Relaxed surfaces of Ba4Ti2O9 (Pmma)

Miller indices refer to the conventional cell with roughly a = 8.0 Å, b = 4.0 Å, c = 14.2 Å. A slab's termination, or an adsorbate's site, needn't be the most stable one. Unless it was free, the lattice is the bulk crystal's, which may come from another functional.

A (310) slab (40 Ba, 90 O and 20 Ti atoms), relaxed in r2SCAN+rVV10 with the first 68 atoms held:
150
Lattice="14.2215 0 0 0 14.4804 0 0 0 27.8802" pbc="T T F"
O 9.847 3.265 11.734
O 2.736 5.15 11.734
Ti 9.847 5.098 11.734
O 9.847 7.353 11.734
O 2.736 9.234 11.734
Ti 9.847 9.235 11.734
O 9.847 11.439 11.734
Ba 9.847 14.215 11.734
O 12.558 0.731 12.245
Ba 12.599 3.277 12.306
O 5.473 5.197 12.283
Ba 12.582 7.24 12.281
O 5.47 9.283 12.279
Ba 12.566 11.203 12.256
O 12.606 13.749 12.317
Ba 1.097 0.266 12.828
O 1.097 3.042 12.828
Ti 1.097 5.246 12.828
O 8.208 5.246 12.828
O 1.097 7.127 12.828
O 8.208 9.331 12.828
Ti 1.097 9.383 12.828
O 1.097 11.215 12.828
O 3.809 13.749 13.34
O 3.857 0.731 13.412
Ba 3.816 3.277 13.351
O 10.942 5.197 13.374
Ba 3.833 7.24 13.376
O 10.945 9.283 13.378
Ba 3.849 11.203 13.401
O 6.568 3.265 13.923
Ti 6.568 5.098 13.923
O 13.679 5.15 13.923
O 6.568 7.353 13.923
Ti 6.568 9.235 13.923
O 13.679 9.234 13.923
O 6.568 11.439 13.923
Ba 6.568 14.215 13.923
O 9.28 0.731 14.435
Ba 9.288 11.203 14.445
Ba 9.321 3.277 14.496
O 2.195 5.197 14.473
Ba 9.304 7.24 14.47
O 2.192 9.283 14.468
O 9.328 13.749 14.506
Ba 12.04 0.266 15.018
O 12.04 3.042 15.018
O 4.929 5.246 15.018
Ti 12.04 5.246 15.018
O 12.04 7.127 15.018
O 4.929 9.331 15.018
Ti 12.04 9.383 15.018
O 12.04 11.215 15.018
Ba 0.538 3.277 15.54
O 0.53 13.749 15.529
O 0.578 0.731 15.601
O 7.664 5.197 15.563
Ba 0.554 7.24 15.565
O 7.667 9.283 15.567
Ba 0.571 11.203 15.59
O 3.29 3.265 16.113
Ti 3.29 5.098 16.113
O 10.401 5.15 16.113
O 3.29 7.353 16.113
Ti 3.29 9.235 16.113
O 10.401 9.234 16.113
O 3.29 11.439 16.113
Ba 3.29 14.215 16.113
O 11.924 9.404 8.166
O 13.266 6.251 8.675
O 0.619 9.394 8.705
Ba 10.618 7.255 9.029
O 3.093 5.199 9.125
Ba 10.474 11.379 9.063
Ti 13.211 9.705 9.401
O 13.38 3.105 9.491
Ba 13.136 0.018 9.641
O 5.896 5.17 9.64
O 5.924 9.278 9.605
O 10.859 13.779 9.576
Ti 13.075 4.882 9.747
O 13.176 11.509 9.668
Ba 1.525 7.231 9.859
Ba 1.837 3.203 10.067
O 8.97 9.36 10.107
Ba 1.719 11.277 10.101
O 8.915 5.401 10.185
O 1.68 0.716 10.346
Ti 4.314 5.447 10.41
O 1.696 13.751 10.487
O 4.23 7.322 10.581
O 4.266 11.17 10.64
O 11.562 5.292 10.689
O 11.615 9.246 10.721
Ti 4.546 9.314 10.677
Ba 4.412 0.203 10.761
O 4.365 2.669 10.825
Ba 7.089 3.351 10.937
Ba 7.158 7.196 10.874
Ba 7.148 11.152 11.034
O 0.065 5.214 11.15
O 14.217 9.229 11.254
O 6.994 13.709 11.416
O 7.041 0.688 11.576
Ba 6.101 3.236 16.52
Ba 6.066 7.182 16.517
Ba 6.043 11.216 16.57
O 5.848 0.679 16.67
O 13.056 5.216 16.779
O 13.002 9.234 16.79
O 6.055 13.72 16.825
Ti 8.685 9.222 17.077
Ba 8.795 0.37 17.234
O 1.686 5.274 17.202
O 1.653 9.299 17.209
O 8.703 3.169 17.274
Ti 8.898 5.201 17.302
O 8.86 7.26 17.278
O 8.914 10.987 17.445
O 11.673 13.8 17.539
O 11.654 0.775 17.638
Ba 11.512 11.32 17.599
Ba 11.587 3.273 17.674
Ba 11.541 7.176 17.697
O 4.351 9.242 17.849
O 4.325 5.245 17.899
Ba 0.042 0.046 18.118
O 0.015 3.291 18.312
Ti 0.24 5.192 18.336
O 7.1 9.176 18.299
Ti 0.181 9.336 18.327
O 14.106 11.195 18.294
O 7.099 5.235 18.381
O 14.114 7.216 18.409
O 2.782 0.733 18.63
O 2.65 13.748 18.679
O 9.91 5.04 18.789
Ba 2.713 3.285 18.986
Ba 2.734 11.191 18.961
Ba 2.544 7.285 19.125
Ti 5.545 5.482 19.25
Ti 5.565 9.098 19.236
O 7.532 0.989 19.294
Ba 5.455 14.431 19.292
O 1.256 5.175 19.82
O 5.238 7.28 19.822
O 1.153 9.324 19.824
Ba 8.088 3.294 19.881
O 5.112 10.58 20.052
O 5.382 4.016 20.208

A (210) slab (32 Ba, 72 O and 16 Ti atoms), relaxed in r2SCAN+rVV10 with the first 52 atoms held:
120
Lattice="11.1602 0 0 0 14.4804 0 0 0 26.9637" pbc="T T F"
Ba 9.773 0.266 12.087
O 1.433 0.731 12.117
O 6.952 0.731 12.056
O 9.773 3.042 12.087
Ba 1.381 3.277 12.066
O 4.193 3.265 12.087
Ba 7.004 3.277 12.108
Ti 4.193 5.098 12.087
Ti 9.773 5.246 12.087
O 9.773 7.127 12.087
Ba 1.403 7.24 12.087
Ba 6.983 7.24 12.087
O 4.193 7.353 12.087
Ti 4.193 9.235 12.087
Ti 9.773 9.383 12.087
Ba 1.424 11.203 12.108
Ba 6.962 11.203 12.066
O 9.773 11.215 12.087
O 4.193 11.439 12.087
O 1.372 13.749 12.056
O 7.013 13.749 12.117
Ba 4.193 14.215 12.087
O 8.381 5.15 13.482
O 0.012 5.197 13.484
O 2.8 5.246 13.482
O 5.589 5.197 13.48
O 8.381 9.234 13.482
O 0.009 9.283 13.48
O 2.8 9.331 13.482
O 5.592 9.283 13.484
O 4.167 0.731 14.846
O 9.748 13.749 14.846
Ba 6.988 0.266 14.877
O 9.809 0.731 14.907
O 6.988 3.042 14.877
O 1.408 3.265 14.877
Ba 4.219 3.277 14.898
Ba 9.757 3.277 14.856
Ti 1.408 5.098 14.877
Ti 6.988 5.246 14.877
O 6.988 7.127 14.877
Ba 4.198 7.24 14.877
Ba 9.778 7.24 14.877
O 1.408 7.353 14.877
Ti 1.408 9.235 14.877
Ti 6.988 9.383 14.877
Ba 4.177 11.203 14.856
O 6.988 11.215 14.877
Ba 9.799 11.203 14.898
O 1.408 11.439 14.877
O 4.229 13.749 14.907
Ba 1.408 14.215 14.877
O 0.027 9.445 8.088
O 2.767 9.419 8.099
O 5.614 9.428 8.086
O 8.361 9.446 8.08
O 1.383 6.338 8.324
O 6.996 6.379 8.361
Ba 4.197 7.558 8.941
Ba 9.775 7.563 8.924
O 1.436 3.252 9.002
O 6.946 3.282 8.97
Ti 1.397 9.747 9.138
Ti 6.986 9.742 9.123
Ba 4.189 11.222 9.231
Ba 9.774 11.238 9.198
Ba 4.201 3.132 9.307
Ba 9.761 3.161 9.332
Ti 1.409 5.041 9.444
O 1.391 11.643 9.421
O 6.996 11.64 9.421
Ba 1.396 14.183 9.417
Ba 6.992 14.183 9.431
O 9.763 0.755 9.484
Ti 6.974 5.056 9.455
O 4.194 13.766 9.506
O 4.193 0.74 9.604
O 9.769 13.784 9.634
O 8.431 5.147 10.594
O 11.115 5.145 10.589
O 2.858 5.208 10.588
O 5.52 5.209 10.593
O 0.017 9.211 10.758
O 8.368 9.219 10.756
O 2.782 9.287 10.763
O 5.605 9.293 10.756
O 5.576 5.187 16.208
O 8.399 5.194 16.201
O 0.004 5.269 16.205
O 2.813 5.261 16.208
O 0.065 9.335 16.375
O 2.75 9.334 16.37
O 5.661 9.272 16.371
O 8.323 9.273 16.375
O 1.412 0.696 17.329
O 6.988 13.74 17.36
Ba 4.189 0.297 17.533
Ba 9.785 0.297 17.547
O 6.987 0.715 17.458
O 4.185 2.841 17.543
O 9.79 2.838 17.543
Ti 4.207 9.424 17.509
Ti 9.772 9.439 17.52
O 1.418 13.725 17.48
Ba 1.42 11.32 17.631
Ba 6.992 3.258 17.733
Ba 6.98 11.348 17.657
Ba 1.407 3.242 17.766
Ti 4.195 4.738 17.841
Ti 9.784 4.734 17.826
Ba 1.406 6.917 18.039
Ba 6.984 6.922 18.023
O 4.235 11.199 17.994
O 9.745 11.228 17.962
O 4.184 8.102 18.602
O 9.798 8.143 18.639
O 2.82 5.034 18.884
O 11.154 5.036 18.876
O 5.567 5.053 18.878
O 8.414 5.061 18.865

A (213) slab (40 Ba, 90 O and 20 Ti atoms), relaxed in r2SCAN+rVV10 with the first 64 atoms held:
150
Lattice="11.1602 0 0 -2.8055 16.7254 0 0 0 29.4409" pbc="T T F"
O -1.408 9.661 12.248
Ba 1.382 9.759 12.305
Ba 6.962 9.759 12.305
O 4.172 9.857 12.362
O -0.009 7.291 12.492
O 2.78 7.334 12.515
O 5.568 7.293 12.489
O 8.36 7.251 12.466
O 6.967 4.728 12.619
O 1.387 4.921 12.731
Ba 9.736 4.943 12.719
Ba 4.199 4.921 12.756
O 6.942 0.081 13.12
O 1.423 0.05 13.173
Ti 4.172 11.486 13.303
Ba 9.763 0.468 13.38
Ti -1.408 11.614 13.377
Ba 4.183 0.928 13.646
Ti 1.387 6.508 13.648
Ti 6.967 6.636 13.722
O 1.362 1.346 13.852
O 7.003 1.316 13.905
O -1.408 13.201 14.294
Ba 1.403 13.179 14.307
Ba 6.941 13.201 14.27
O 4.172 13.394 14.406
O -0.012 10.83 14.533
O 5.572 10.829 14.536
O 8.36 10.787 14.511
O 2.78 10.871 14.559
O 6.967 8.265 14.664
Ba -1.403 8.363 14.72
Ba 4.177 8.363 14.72
O 1.387 8.461 14.777
O -0.005 5.938 14.93
O 2.783 5.897 14.904
O 5.575 5.855 14.882
O 8.367 5.895 14.907
O 4.183 3.332 15.035
Ba 6.951 3.546 15.134
O 9.763 3.525 15.147
Ba 1.414 3.525 15.171
O 1.352 15.41 15.536
O 6.993 15.379 15.589
Ti 1.387 10.089 15.719
Ti 6.967 10.218 15.793
Ba 4.172 15.797 15.795
Ti 9.763 5.112 16.064
Ti 4.183 5.24 16.138
Ba -1.408 16.257 16.061
O 1.413 16.645 16.32
O 6.932 16.675 16.268
Ba -1.381 11.783 16.722
Ba 4.156 11.804 16.685
O 6.967 11.804 16.71
O 1.387 11.998 16.821
O 5.575 9.391 16.926
O 8.363 9.434 16.949
O 2.787 9.432 16.952
O -0.005 9.474 16.974
O 4.183 6.868 17.079
Ba 1.392 6.966 17.136
Ba 6.973 6.966 17.136
O 9.763 7.065 17.193
O 0.843 9.091 7.505
O 7.597 9.099 7.489
Ba 9.784 7.914 7.889
Ba 9.742 3.593 9.079
Ti 1.373 9.512 9.119
Ti 7.005 9.454 9.105
Ba 7.014 15.867 9.281
O 7.486 3.898 9.368
O 0.832 3.902 9.455
O 1.557 11.247 9.697
O 6.95 11.164 9.71
O 0.123 13.53 9.736
Ba -1.506 11.523 9.792
O 8.21 13.715 9.774
Ba 4.264 11.256 9.945
O 5.444 13.715 9.92
O 2.791 8.685 9.981
O 5.536 8.696 9.968
O 8.381 8.695 10.038
O -0.036 8.787 10.038
O 0.661 0.061 10.106
O 9.791 6.341 10.174
Ba 1.425 6.189 10.268
Ba 6.929 6.174 10.303
O 4.16 6.277 10.422
O 9.22 1.368 10.699
Ti 6.904 13.165 10.916
Ba 1.584 2.065 11.022
Ti 1.216 12.945 10.97
O 4.281 1.311 11.076
Ti 4.17 7.864 11.176
Ba 6.805 2.389 11.283
Ti 9.758 7.999 11.348
O 9.644 2.476 11.543
O 4.148 2.619 11.64
Ba -1.331 14.824 11.569
O 1.469 14.507 11.896
O 2.876 12.217 12.001
Ba 4.106 14.59 11.971
O 6.93 14.741 11.993
O 0.006 12.101 12.076
O 8.402 12.177 12.09
O 5.585 12.194 12.175
O 2.77 4.532 17.266
O 1.425 1.984 17.448
O -0.047 4.549 17.351
O 5.479 4.508 17.44
O 8.349 4.624 17.364
Ba 4.249 2.135 17.47
O 6.886 2.218 17.545
O 4.207 14.106 17.801
Ba 9.685 1.902 17.872
O -1.289 14.25 17.898
Ti -1.403 8.727 18.093
Ba 1.55 14.337 18.158
Ti 4.184 8.861 18.264
Ba 6.771 14.661 18.419
O 4.074 15.415 18.365
Ti 1.45 3.561 18.525
Ti 7.139 3.781 18.471
O -0.865 15.358 18.741
O 4.195 10.448 19.018
Ba 1.426 10.551 19.138
Ba 6.93 10.536 19.173
O -1.437 10.384 19.267
O 7.693 16.664 19.335
O 8.391 7.938 19.403
O -0.027 8.031 19.403
O 2.911 3.01 19.521
Ba 4.09 5.469 19.496
O 2.819 8.029 19.473
O 5.564 8.04 19.46
Ba 9.86 5.202 19.648
O 0.144 3.01 19.667
O 8.232 3.195 19.705
O 6.797 5.478 19.743
O 1.405 5.562 19.73
O 7.523 12.824 19.985
O 0.869 12.828 20.073
Ba 1.341 0.859 20.16
Ti 6.982 7.214 20.322
Ti 1.349 7.272 20.336
Ba -1.388 13.133 20.362
Ba -1.43 8.811 21.552
O 7.511 7.635 21.936
O 0.758 7.626 21.952
